Relaxed crystal structures

Zr2NiSiP (P63/mmc), relaxed in r2SCAN:
{"group": "P6_3/mmc", "cell": {"a": 3.849, "c": 12.946}, "sites": [["Zr", "4f", "1/3", "2/3", 0.6116], ["Ni", "2b", 0, 0, 0.25], ["Si", "2c", "1/3", "2/3", 0.25], ["P", "2a", 0, 0, 0]]}

W2Ni2BeSi (Cmcm), relaxed in r2SCAN:
{"group": "Cmcm", "cell": {"a": 4.651, "b": 7.96, "c": 7.515}, "sites": [["W", "8f", 0, 0.3296, 0.0645], ["Ni", "8g", 0.2537, 0.0804, 0.25], ["Be", "4c", 0, 0.8206, 0.25], ["Si", "4a", 0, 0, 0]]}

W2NiBe2Si (Cmcm), relaxed in r2SCAN:
{"group": "Cmcm", "cell": {"a": 4.579, "b": 7.806, "c": 7.541}, "sites": [["W", "8f", 0, 0.3387, 0.0621], ["Be", "8g", 0.2621, 0.0901, 0.25], ["Ni", "4c", 0, 0.8356, 0.25], ["Si", "4a", 0, 0, 0]]}

WBe2 (P63/mmc), no spin, relaxed in r2SCAN:
{"group": "P6_3/mmc", "cell": {"a": 4.439, "c": 7.31}, "sites": [["W", "4f", "1/3", "2/3", 0.0627], ["Be", "6h", 0.8298, 0.6596, 0.25], ["Be", "2a", 0, 0, 0]]}

Re2Ni2BeSi (Cmcm), relaxed in r2SCAN:
{"group": "Cmcm", "cell": {"a": 4.628, "b": 7.759, "c": 7.438}, "sites": [["Re", "8f", 0, 0.3311, 0.0627], ["Ni", "8g", 0.2524, 0.0795, 0.25], ["Be", "4c", 0, 0.8201, 0.25], ["Si", "4a", 0, 0, 0]]}

Re2NiBe2Si (Cmcm), no spin, relaxed in r2SCAN:
{"group": "Cmcm", "cell": {"a": 4.51, "b": 7.642, "c": 7.47}, "sites": [["Re", "8f", 0, 0.3364, 0.0648], ["Be", "8g", 0.261, 0.0899, 0.25], ["Ni", "4c", 0, 0.8378, 0.25], ["Si", "4a", 0, 0, 0]]}

W2NiBe2Si (C2/m), relaxed in r2SCAN:
{"group": "C2/m", "cell": {"a": 7.817, "b": 4.59, "c": 4.546, "beta": 124.17}, "sites": [["W", "4i", 0.3797, 0, 0.1231], ["Be", "4f", 0.25, 0.25, 0.5], ["Ni", "2c", 0, 0, 0.5], ["Si", "2a", 0, 0, 0]]}
